Relaxed structures from a DFT study of interstitial H in amorphous In-Ga-Zn oxide (In:Ga:Zn = 1:1:2)

They can include metastable forms and reference structures, such as a clean host or a free molecule. Learned potentials proposed many of the starting structures, and made any amorphous part.

A periodic cell (Ga18HIn18O90Zn36, charge +1), relaxed in r2SCAN:
163
Lattice="12.8108 0 0 0 12.8108 0 0 0 12.8108" pbc="T T T"
O 10.594 0.149 0.009
Ga 1.487 0.146 0.087
Zn 0.256 4.247 0.296
O 6.777 5.161 0.279
O 11.97 5.87 0.305
Ga 3.232 3.205 0.534
Zn 7.407 7.035 0.527
O 3.886 9.02 0.535
O 8.653 10.29 0.623
O 2.437 1.596 0.679
O 2.068 4.63 0.731
Zn 1.917 8.577 0.738
Ga 9.094 12.079 0.745
In 4.369 11.175 0.903
O 5.048 0.407 1.026
O 12.062 2.647 1.014
Ga 6.771 0.82 1.085
Ga 11.479 9.862 1.373
Ga 10.483 3.496 1.534
O 4.437 6.036 1.457
O 7.137 2.603 1.617
O 0.554 12.529 1.619
Zn 4.962 7.953 1.793
O 10.803 8.224 1.903
In 11.541 0.652 1.992
In 5.923 4.413 2.03
Ga 2.674 5.776 2.039
O 4.265 3.188 2.123
Zn 11.49 6.404 2.106
O 0.461 9.574 2.054
Zn 3.579 1.02 2.236
O 1.881 7.397 2.239
O 6.956 7.883 2.15
Zn 7.532 9.891 2.172
O 10.698 11.382 2.182
O 7.991 12.693 2.162
O 9.895 1.982 2.343
O 5.71 10.412 2.537
O 10.35 4.924 2.621
O 3.351 11.857 2.6
In 1.437 11.216 3
In 8.168 1.73 3.387
O 7.101 5.217 3.486
Ga 0.65 8.227 3.509
H 5.216 9.252 3.525
O 2.454 4.899 3.634
Zn 10.033 8.437 3.625
Zn 5.133 11.775 3.705
O 12.661 6.426 3.785
O 4.893 8.335 3.851
O 8.658 9.782 3.851
Zn 9.789 11.432 3.868
O 11.902 0.69 4.045
Zn 3.594 3.41 3.988
O 2.963 1.593 4.059
Zn 9.13 4.902 4.066
In 7.141 7.244 4.233
O 6.14 0.716 4.273
O 1.973 9.314 4.393
Ga 0.897 5.06 4.546
O 9.411 6.816 4.583
O 11.929 8.696 4.621
O 8.993 0.277 4.736
In 0.955 1.342 4.723
O 0.141 3.396 4.659
O 1.253 12.06 4.835
O 8.353 3.264 4.947
Ga 3.458 8.407 5.047
Zn 6.662 4.176 5.219
Zn 4.366 0.958 5.319
Zn 10.713 0.835 5.449
O 4.232 11.769 5.432
O 4.809 3.694 5.46
Ga 7.345 0.147 5.603
O 3.012 6.768 5.585
In 11.354 6.659 5.686
O 10.271 10.783 5.703
O 7.246 8.567 5.825
Ga 8.504 9.945 5.87
Zn 4.467 5.625 6.001
O 6.366 6.003 5.955
O 7.179 11.231 6.051
Ga 11.693 9.726 6.168
In 2.336 10.97 6.171
O 0.498 5.562 6.333
Zn 5.405 10.641 6.548
O 3.823 9.409 6.615
O 0.804 1.663 6.747
In 12.257 3.458 6.66
O 10.641 4.961 6.678
O 10.554 1.974 6.929
Zn 8.694 2.639 6.883
O 7.248 1.317 6.975
O 0.378 10.344 7.013
O 11.077 8.197 7.126
O 4.1 1.327 7.175
Zn 2.011 6.351 7.26
Zn 6.911 7.353 7.255
Zn 4.172 3.238 7.475
O 3.581 5.034 7.711
O 8.842 9.794 7.778
Zn 2.23 1.11 7.881
Zn 9.486 5.353 8.153
O 2.304 11.85 8.227
In 5.821 0.759 8.428
O 8.32 3.81 8.412
O 5.598 11.303 8.366
O 8.521 7.016 8.483
Ga 9.833 8.405 8.482
Zn 3.96 8.706 8.476
Zn 11.348 1.421 8.635
O 2.372 7.613 8.645
Ga 0.504 11.32 8.569
O 12.442 3.148 8.708
O 5.58 7.613 8.662
O 5.421 2.828 9.004
O 12.049 12.53 9.028
Zn 4.486 5.979 9.098
In 7.702 10.905 9.067
O 2.502 2.16 9.467
Zn 3.932 11.553 9.456
Ga 6.862 3.76 9.585
O 7.399 0.034 9.669
In 12.402 4.809 9.852
O 10.317 5.104 10.061
O 6.191 5.391 10.145
O 0.189 6.677 10.185
In 7.17 7.321 10.197
O 10.55 8.476 10.154
O 3.773 9.69 10.244
O 0.367 10.419 10.181
O 4.67 0.352 10.291
Zn 0.903 2.083 10.344
Zn 9.497 3.351 10.299
O 10.405 1.677 10.389
Ga 1.952 7.164 10.391
O 7.554 9.34 10.401
Zn 4.106 2.245 10.501
O 9.579 11.396 10.588
Zn 8.9 0.515 10.805
O 3.424 6.172 10.766
O 7.715 2.876 10.943
Zn 12.352 8.637 10.863
In 11.604 11.804 11.062
Zn 2.04 10.253 11.164
Zn 6.178 12.425 11.293
O 0.005 3.456 11.362
O 0.276 0.568 11.554
In 9.31 9.493 11.607
O 1.432 8.429 11.701
Ga 4.919 9.179 11.675
O 5.832 7.589 11.915
Zn 11.531 1.921 12.025
O 4.39 3.492 11.972
In 4.934 5.567 12.025
In 10.252 5.916 12.018
O 8.707 7.267 11.95
O 5.663 10.775 12.127
O 11.453 9.942 12.339
O 7.723 0.247 12.405
O 2.537 11.501 12.51
Zn 7.797 3.505 12.726
O 9.693 3.97 12.707

A periodic cell (Ga18HIn18O90Zn36, charge +1), relaxed in HSE06:
163
Lattice="12.8108 0 0 0 12.8108 0 0 0 12.8108" pbc="T T T"
O 10.597 0.148 0.023
Ga 1.49 0.138 0.103
Zn 0.241 4.24 0.297
O 6.757 5.16 0.28
O 11.933 5.851 0.295
Ga 3.23 3.211 0.537
Zn 7.39 7.039 0.515
O 3.883 9.022 0.537
O 8.658 10.295 0.61
O 2.456 1.591 0.661
O 2.053 4.616 0.749
Zn 1.915 8.577 0.737
Ga 9.099 12.08 0.743
In 4.369 11.173 0.906
O 12.048 2.639 1.017
O 5.062 0.389 1.06
Ga 6.778 0.815 1.094
Ga 11.488 9.866 1.377
Ga 10.476 3.482 1.543
O 4.425 6.037 1.454
O 7.13 2.597 1.628
O 0.562 12.544 1.637
Zn 4.952 7.952 1.809
O 10.827 8.231 1.917
In 11.543 0.651 1.999
In 5.917 4.417 2.023
Ga 2.665 5.775 2.039
O 4.264 3.207 2.12
Zn 11.483 6.399 2.102
O 0.467 9.588 2.068
Zn 3.565 1.016 2.232
O 1.861 7.39 2.229
O 6.951 7.872 2.155
Zn 7.528 9.882 2.165
O 10.709 11.383 2.187
O 8.004 12.697 2.16
O 9.898 1.974 2.363
O 5.702 10.408 2.524
O 10.359 4.908 2.625
O 3.34 11.85 2.588
In 1.436 11.225 3.007
In 8.17 1.724 3.386
O 7.095 5.215 3.471
Ga 0.645 8.231 3.508
H 5.207 9.258 3.527
O 2.442 4.911 3.638
Zn 10.045 8.439 3.634
Zn 5.135 11.783 3.688
O 12.656 6.433 3.786
O 8.66 9.777 3.836
O 4.881 8.353 3.855
Zn 9.775 11.428 3.861
O 11.918 0.712 4.042
Zn 3.576 3.414 3.98
O 2.954 1.596 4.059
Zn 9.134 4.894 4.061
In 7.166 7.231 4.226
O 6.147 0.712 4.282
O 1.964 9.311 4.395
Ga 0.883 5.068 4.544
O 9.422 6.806 4.574
O 11.933 8.685 4.64
O 8.992 0.279 4.736
In 0.957 1.346 4.738
O 0.146 3.402 4.68
O 1.258 12.065 4.834
O 8.341 3.254 4.94
Ga 3.451 8.42 5.05
Zn 6.656 4.183 5.198
Zn 4.358 0.951 5.319
Zn 10.71 0.858 5.43
O 4.806 3.697 5.445
O 4.209 11.768 5.411
Ga 7.349 0.138 5.602
O 3.032 6.781 5.589
In 11.357 6.666 5.694
O 10.261 10.761 5.694
O 7.284 8.539 5.809
O 6.375 6.005 5.937
Ga 8.498 9.942 5.859
Zn 4.476 5.627 5.997
O 7.163 11.217 6.009
Ga 11.685 9.721 6.175
In 2.321 10.973 6.168
O 0.497 5.578 6.326
Zn 5.381 10.674 6.539
O 3.803 9.427 6.615
O 0.822 1.683 6.748
In 12.263 3.473 6.666
O 10.656 4.981 6.687
O 10.565 1.986 6.921
Zn 8.696 2.633 6.883
O 7.269 1.286 6.99
O 0.362 10.361 7.011
O 11.063 8.2 7.13
O 4.124 1.323 7.18
Zn 2.029 6.341 7.25
Zn 6.919 7.344 7.248
Zn 4.213 3.241 7.452
O 3.604 5.033 7.707
O 8.827 9.804 7.775
Zn 2.247 1.119 7.882
Zn 9.493 5.357 8.165
O 2.303 11.846 8.215
In 5.843 0.767 8.441
O 8.317 3.817 8.409
O 5.607 11.312 8.355
O 8.522 7.023 8.494
Ga 9.82 8.419 8.484
Zn 3.957 8.711 8.473
Zn 11.356 1.43 8.63
Ga 0.506 11.327 8.568
O 12.438 3.172 8.701
O 2.394 7.587 8.654
O 5.587 7.624 8.655
O 5.438 2.831 8.997
O 12.077 12.55 9.045
Zn 4.473 5.998 9.105
In 7.675 10.887 9.055
Zn 3.94 11.567 9.444
O 2.498 2.135 9.489
Ga 6.86 3.783 9.581
O 7.41 0.002 9.67
In 12.391 4.797 9.877
O 10.317 5.09 10.08
O 6.191 5.409 10.144
O 10.549 8.496 10.146
O 0.2 6.654 10.176
In 7.162 7.336 10.193
O 3.774 9.705 10.242
O 0.369 10.422 10.175
O 4.695 0.358 10.28
Zn 9.478 3.335 10.278
O 10.399 1.676 10.384
Zn 0.907 2.064 10.371
Ga 1.951 7.152 10.393
O 7.581 9.341 10.395
Zn 4.114 2.252 10.493
O 9.617 11.392 10.604
Zn 8.919 0.478 10.803
O 3.425 6.173 10.782
O 7.699 2.902 10.938
Zn 12.353 8.635 10.852
In 11.624 11.795 11.066
Zn 2.038 10.246 11.166
Zn 6.188 12.42 11.299
O 0.001 3.441 11.364
O 0.274 0.551 11.576
In 9.325 9.501 11.602
O 1.434 8.421 11.695
Ga 4.899 9.181 11.682
O 8.707 7.26 11.949
O 5.824 7.597 11.901
Zn 11.522 1.905 12.03
O 4.376 3.507 11.972
In 4.935 5.57 12.021
In 10.214 5.883 12.03
O 5.645 10.775 12.124
O 11.465 9.945 12.345
O 7.724 0.254 12.41
O 2.533 11.495 12.515
Zn 7.781 3.498 12.729
O 9.671 3.959 12.731

A periodic cell (Ga18HIn18O90Zn36, charge +1), relaxed in r2SCAN:
163
Lattice="12.8108 0 0 0 12.8108 0 0 0 12.8108" pbc="T T T"
Zn 0.389 4.388 0.117
O 10.566 12.724 0.062
O 6.777 5.094 0.264
O 11.915 5.832 0.394
Zn 7.305 7.008 0.498
O 3.949 9.134 0.499
Ga 8.816 12.225 0.509
Ga 3.351 3.136 0.569
O 2.433 1.597 0.655
O 2.191 4.611 0.704
Zn 1.985 8.539 0.732
O 8.721 10.364 0.65
O 12.194 2.724 0.792
In 4.474 11.309 0.783
O 4.963 0.554 1.157
Ga 10.611 3.484 1.324
Ga 11.439 9.709 1.366
O 4.513 6.102 1.494
O 0.698 12.617 1.643
In 11.559 0.488 1.888
O 9.921 1.861 1.896
O 7.246 2.704 1.942
Zn 4.838 8.082 1.869
O 10.689 8.119 1.965
O 0.474 9.413 1.97
O 4.4 3.241 2.122
In 5.996 4.541 2.11
Ga 2.762 5.731 2.054
O 6.883 7.905 2.134
Zn 7.681 9.699 2.14
O 7.795 12.6 2.129
Zn 3.283 0.747 2.246
Ga 6.348 1.066 2.157
Zn 11.443 6.308 2.213
H 7.109 11.815 2.249
O 2.058 7.393 2.274
O 6.058 10.78 2.296
O 11.102 11.199 2.413
O 3.29 11.535 2.526
O 10.337 4.724 2.635
In 1.298 11.101 2.956
In 8.8 2.195 3.493
Ga 0.706 8.172 3.491
O 2.51 4.806 3.624
O 7.137 5.412 3.568
O 12.738 6.43 3.741
Zn 4.79 10.77 3.688
Zn 10.16 8.381 3.792
O 4.798 8.535 3.839
Zn 9.856 11.455 3.802
O 11.716 0.862 3.993
O 6.045 0.957 4.035
O 2.872 1.52 3.983
Zn 3.672 3.286 3.952
Zn 9.105 5.189 4.02
O 8.789 9.771 3.957
In 6.651 7.402 4.239
O 1.942 9.307 4.414
Ga 0.951 5.062 4.511
O 8.993 0.393 4.551
In 0.84 1.301 4.617
O 0.128 3.424 4.638
O 12.008 8.738 4.662
O 9.752 6.777 4.83
O 1.148 12.014 4.773
Zn 4.32 0.751 5.125
O 8.506 3.51 5.058
Ga 3.425 8.385 5.061
Ga 7.278 0.262 5.264
Zn 6.714 4.261 5.316
O 4.166 11.606 5.294
O 4.858 3.7 5.418
Zn 10.763 0.371 5.645
O 2.939 6.742 5.552
O 10.474 11.175 5.713
O 7.044 11.34 5.702
O 7.051 8.673 5.829
Ga 8.334 10.032 5.807
Zn 4.349 5.536 5.949
In 11.534 6.718 5.934
O 6.214 6.096 5.951
Ga 11.73 9.883 6.123
In 2.272 10.938 6.144
O 0.547 5.566 6.292
Zn 5.399 10.611 6.518
In 12.276 3.343 6.604
O 3.777 9.382 6.645
O 7.235 1.318 6.742
O 0.819 1.586 6.67
O 10.598 1.886 6.89
Zn 8.737 2.542 6.914
O 4.144 1.237 6.994
O 11.057 8.406 7.116
O 0.415 10.359 7.057
Zn 2.037 6.331 7.275
Zn 6.807 7.407 7.254
O 11.021 5.195 7.39
Zn 4.139 3.157 7.452
O 8.773 9.944 7.647
O 3.548 4.98 7.699
Zn 2.286 1.024 7.764
O 8.11 3.927 8.125
Zn 9.294 5.401 8.225
O 2.323 11.854 8.236
In 5.876 0.756 8.273
O 5.659 11.324 8.292
O 8.449 7.14 8.413
Ga 9.754 8.54 8.409
Zn 3.895 8.696 8.496
O 12.51 3.162 8.641
Ga 0.518 11.34 8.62
Zn 11.419 1.419 8.67
O 2.331 7.565 8.68
O 5.512 7.604 8.687
O 5.475 2.8 8.91
O 11.949 12.452 9
Zn 4.458 5.938 9.087
In 7.72 10.983 9.127
O 2.7 2.268 9.213
In 12.068 5.047 9.411
O 7.478 0.165 9.524
Ga 6.894 3.772 9.51
Zn 4.012 11.558 9.465
Zn 1.203 2.899 9.951
O 10.114 5.174 10.145
O 6.181 5.384 10.12
O 10.481 8.546 10.072
O 4.737 0.385 10.219
O 0.091 6.721 10.199
In 7.137 7.327 10.175
O 3.803 9.715 10.225
O 0.368 10.408 10.216
O 10.503 1.744 10.421
Zn 4.212 2.256 10.437
Ga 1.899 7.089 10.419
O 7.546 9.346 10.358
O 9.511 11.413 10.589
Zn 8.934 0.619 10.723
Zn 9.589 3.395 10.719
O 3.372 6.063 10.759
Zn 12.319 8.631 10.795
O 7.723 2.936 10.9
O 0.06 3.776 11.114
In 11.561 11.77 11.1
Zn 2.063 10.22 11.173
Zn 6.236 12.704 11.342
O 0.25 0.455 11.534
Ga 4.989 9.25 11.645
In 9.288 9.495 11.609
O 1.481 8.392 11.707
Zn 11.933 2.021 11.787
O 4.433 3.445 11.943
O 5.813 7.596 11.883
In 4.93 5.534 12.014
O 8.673 7.334 11.991
O 5.724 10.897 11.98
In 10.237 6.012 12.076
O 7.759 0.523 12.312
O 11.415 9.8 12.327
O 2.634 11.577 12.388
O 9.581 4.037 12.686
Ga 1.512 0.149 12.805
Zn 7.694 3.262 12.799

A periodic cell (Ga18HIn18O90Zn36, charge +1), relaxed in HSE06:
163
Lattice="12.8108 0 0 0 12.8108 0 0 0 12.8108" pbc="T T T"
Ga 1.511 0.144 0.006
Zn 0.358 4.414 0.107
O 10.57 12.717 0.073
O 6.759 5.099 0.261
O 11.883 5.866 0.346
Zn 7.276 7.023 0.486
O 3.944 9.145 0.498
Ga 8.826 12.215 0.518
Ga 3.322 3.152 0.573
O 8.707 10.358 0.635
O 2.433 1.596 0.651
O 2.16 4.615 0.722
Zn 1.977 8.548 0.728
O 12.176 2.751 0.782
In 4.476 11.314 0.784
O 4.955 0.546 1.178
Ga 10.597 3.478 1.336
Ga 11.435 9.713 1.371
O 4.505 6.095 1.486
O 0.693 12.612 1.648
In 11.556 0.474 1.898
O 9.935 1.862 1.932
O 7.229 2.692 1.941
Zn 4.808 8.074 1.873
O 10.683 8.14 1.986
O 0.471 9.423 1.988
O 4.383 3.26 2.115
In 5.983 4.534 2.091
Ga 2.753 5.74 2.053
O 6.867 7.907 2.136
Zn 7.675 9.698 2.141
O 7.79 12.604 2.123
Zn 3.269 0.746 2.246
Ga 6.339 1.055 2.168
Zn 11.436 6.323 2.179
H 7.114 11.823 2.248
O 2.097 7.419 2.271
O 6.062 10.795 2.297
O 11.082 11.204 2.402
O 3.282 11.529 2.511
O 10.322 4.749 2.605
In 1.302 11.107 2.959
In 8.762 2.147 3.488
O 7.122 5.397 3.544
Ga 0.716 8.174 3.49
O 2.493 4.831 3.628
O 12.763 6.438 3.661
Zn 4.779 10.774 3.679
Zn 10.181 8.354 3.825
O 4.788 8.538 3.84
Zn 3.637 3.302 3.937
Zn 9.919 11.418 3.868
O 11.752 0.874 3.981
O 2.869 1.522 3.985
Zn 9.11 5.169 4.018
O 8.818 9.761 3.998
O 6.076 0.959 4.051
In 6.6 7.359 4.216
O 1.943 9.31 4.416
Ga 0.917 5.08 4.488
O 9.005 0.378 4.565
In 0.852 1.304 4.628
O 0.131 3.436 4.666
O 12.029 8.704 4.701
O 9.79 6.738 4.847
O 1.156 12.015 4.769
O 8.486 3.483 5.028
Zn 4.331 0.776 5.134
Ga 3.425 8.399 5.068
Ga 7.297 0.232 5.276
Zn 6.69 4.233 5.278
O 4.138 11.626 5.279
O 4.838 3.672 5.405
Zn 10.806 0.399 5.646
O 2.975 6.757 5.564
O 10.6 11.229 5.727
O 7.002 11.308 5.67
O 7.039 8.591 5.799
Ga 8.245 9.968 5.791
O 6.203 6.057 5.928
Zn 4.339 5.502 5.954
In 11.527 6.732 5.984
Ga 11.761 9.881 6.14
In 2.26 10.944 6.141
O 0.534 5.625 6.256
Zn 5.341 10.683 6.536
In 12.285 3.346 6.613
O 3.763 9.409 6.645
O 0.84 1.599 6.667
O 7.266 1.27 6.762
O 10.615 1.912 6.893
Zn 8.736 2.543 6.903
O 4.17 1.228 7.011
O 11.05 8.424 7.134
O 0.446 10.339 7.08
Zn 6.803 7.346 7.241
Zn 2.042 6.341 7.255
O 11.044 5.205 7.427
Zn 4.128 3.148 7.486
O 8.753 9.942 7.606
O 3.539 4.974 7.704
Zn 2.303 1.02 7.768
O 8.125 3.925 8.134
Zn 9.306 5.4 8.248
O 2.326 11.86 8.239
In 5.899 0.769 8.292
O 5.671 11.343 8.301
O 8.444 7.139 8.417
Ga 9.734 8.55 8.409
Zn 3.899 8.706 8.491
O 12.531 3.182 8.636
Ga 0.527 11.34 8.627
Zn 11.427 1.426 8.674
O 2.366 7.543 8.686
O 5.513 7.603 8.673
O 5.495 2.803 8.913
O 11.981 12.467 9.014
Zn 4.431 5.956 9.092
In 7.732 10.98 9.101
O 2.726 2.279 9.205
In 12.062 5.042 9.438
O 7.498 0.141 9.523
Ga 6.898 3.792 9.507
Zn 4.022 11.577 9.471
Zn 1.226 2.925 9.924
O 6.18 5.4 10.114
O 10.471 8.555 10.063
O 4.764 0.394 10.222
O 10.118 5.156 10.164
O 0.107 6.721 10.163
In 7.117 7.351 10.162
O 3.8 9.729 10.221
O 0.364 10.41 10.219
O 7.585 9.351 10.325
O 10.508 1.747 10.422
Zn 4.23 2.259 10.443
Ga 1.902 7.089 10.418
O 9.548 11.4 10.573
Zn 8.966 0.578 10.725
Zn 9.568 3.376 10.727
O 3.366 6.063 10.777
Zn 12.312 8.626 10.779
O 7.701 2.952 10.902
O 0.08 3.777 11.104
In 11.577 11.765 11.107
Zn 2.058 10.22 11.175
Zn 6.262 12.681 11.337
O 0.245 0.443 11.555
In 9.298 9.499 11.601
O 1.484 8.389 11.702
Ga 4.959 9.255 11.653
Zn 11.948 2.024 11.787
O 4.402 3.461 11.948
O 5.799 7.609 11.861
In 4.933 5.532 12.001
O 8.658 7.337 11.986
O 5.709 10.892 11.982
In 10.179 5.987 12.086
O 7.783 0.502 12.303
O 11.411 9.799 12.333
O 2.634 11.579 12.39
O 9.563 4.02 12.696
Zn 7.681 3.264 12.799

A periodic cell (Ga18HIn18O90Zn36, charge -1), relaxed in r2SCAN:
163
Lattice="12.8108 0 0 0 12.8108 0 0 0 12.8108" pbc="T T T"
O 10.589 0.219 0.075
Ga 1.536 0.298 0.094
Zn 0.306 4.224 0.311
O 6.835 5.2 0.275
O 11.986 5.847 0.314
O 3.846 9.08 0.548
Ga 9.005 12.178 0.539
Ga 3.277 3.123 0.583
Zn 7.366 7.089 0.554
O 8.732 10.355 0.629
O 2.134 4.604 0.675
Zn 1.92 8.565 0.762
In 4.341 11.28 0.785
O 4.994 0.489 0.982
Ga 6.729 0.886 0.997
O 12.028 2.673 0.978
O 2.315 1.656 1.08
O 4.483 6.076 1.392
Ga 11.479 9.853 1.392
O 0.499 12.466 1.49
O 7.15 2.635 1.567
Ga 10.472 3.513 1.583
O 10.813 8.197 1.93
In 11.539 0.659 1.981
In 5.923 4.47 2.011
Ga 2.743 5.774 1.978
Zn 4.991 8.326 1.988
O 0.474 9.547 2.038
O 7.975 12.75 2.031
Zn 11.561 6.378 2.137
O 4.339 3.168 2.164
O 1.821 7.333 2.2
O 7.022 7.972 2.18
Zn 7.571 9.962 2.152
O 5.69 10.397 2.298
O 10.887 11.343 2.332
Zn 3.639 0.967 2.373
O 9.923 2.025 2.471
O 3.294 11.766 2.559
O 10.354 4.956 2.677
In 1.323 11.258 2.954
In 8.115 1.721 3.377
O 2.522 4.876 3.544
O 7.044 5.268 3.518
Ga 0.614 8.211 3.487
Zn 9.914 8.413 3.587
Zn 4.84 11.21 3.708
O 12.725 6.408 3.86
O 4.798 7.905 3.874
O 8.613 9.852 3.897
Zn 9.872 11.417 3.91
O 12.05 0.831 4.003
Zn 3.619 3.39 4.005
Zn 9.049 5.005 4.074
O 3.084 1.532 4.178
In 6.847 7.297 4.252
O 6.314 0.819 4.357
O 1.959 9.224 4.37
O 11.887 8.696 4.594
O 9.067 0.271 4.717
Ga 1.195 5.275 4.749
O 9.319 6.899 4.658
In 1.074 1.352 4.826
O 1.34 12.025 4.832
O 8.314 3.32 4.929
O 0.552 3.501 4.877
Ga 3.375 8.163 4.958
Zn 6.597 4.182 5.233
Zn 4.565 0.864 5.313
Zn 10.777 0.964 5.34
O 4.351 11.626 5.438
O 4.764 3.708 5.521
O 2.725 6.557 5.566
In 11.334 6.662 5.644
Ga 7.461 0.176 5.675
O 10.282 10.757 5.743
O 6.995 8.744 5.853
Ga 8.503 9.963 5.873
O 6.276 6.036 6.003
Zn 4.368 5.568 6.064
In 2.367 10.803 6.118
Ga 11.694 9.68 6.166
Zn 5.53 10.266 6.347
O 7.285 11.322 6.358
O 0.4 5.676 6.485
O 3.767 9.199 6.478
In 12.251 3.553 6.625
O 10.541 4.949 6.565
O 0.664 1.468 6.841
Zn 8.775 2.756 6.823
O 10.601 2.028 6.868
O 7.371 1.386 7.028
O 0.393 10.286 6.994
O 4.162 1.268 7.149
O 11.124 8.154 7.148
Zn 6.948 7.354 7.255
Zn 1.924 6.446 7.422
Zn 3.885 3.209 7.729
O 8.85 9.67 7.737
Zn 2.236 0.998 7.816
O 3.52 5.101 7.791
Zn 9.542 5.357 8.147
O 2.315 11.784 8.172
O 5.376 10.633 8.305
In 5.871 0.933 8.394
O 8.331 3.847 8.415
Zn 11.567 1.442 8.549
O 8.543 6.992 8.483
Ga 9.876 8.356 8.494
Zn 4.132 8.844 8.472
Ga 0.502 11.29 8.533
O 12.357 3.272 8.64
O 5.651 7.609 8.693
O 2.492 7.742 8.675
In 7.432 10.696 8.807
O 12.044 12.489 8.999
O 2.577 2.391 9.122
O 5.397 2.879 9.081
Zn 4.505 6.045 9.127
Zn 3.932 11.487 9.369
O 7.345 12.641 9.499
Ga 6.87 3.808 9.598
In 12.47 4.838 9.88
O 4.706 0.296 10.115
O 10.362 5.119 10.084
O 0.277 6.719 10.112
Zn 9.542 3.337 10.185
O 6.207 5.415 10.188
In 7.204 7.325 10.236
O 10.587 8.482 10.158
O 0.38 10.427 10.175
O 10.42 1.657 10.305
O 3.712 9.684 10.338
Ga 2.021 7.268 10.398
O 7.645 9.344 10.352
Zn 8.881 0.477 10.575
Zn 1.319 2.147 10.553
Zn 4.023 2.178 10.556
O 3.445 6.216 10.794
O 9.655 11.476 10.756
O 7.766 2.877 10.897
Zn 12.377 8.646 10.88
In 11.672 11.843 11.09
Zn 2.021 10.312 11.212
Zn 6.197 12.332 11.158
O 0.117 3.448 11.333
O 0.275 0.61 11.551
H 2.649 1.668 11.551
In 9.351 9.53 11.59
O 1.422 8.465 11.729
Ga 4.875 9.161 11.716
O 5.852 7.618 11.919
Zn 11.548 1.956 11.95
O 4.47 3.478 12.044
O 8.724 7.3 11.982
In 4.923 5.58 12.079
In 10.237 5.907 12.059
O 5.689 10.759 12.083
O 7.653 0.31 12.263
O 11.484 9.929 12.357
O 2.579 11.665 12.418
Zn 7.801 3.531 12.68
O 9.691 3.983 12.755
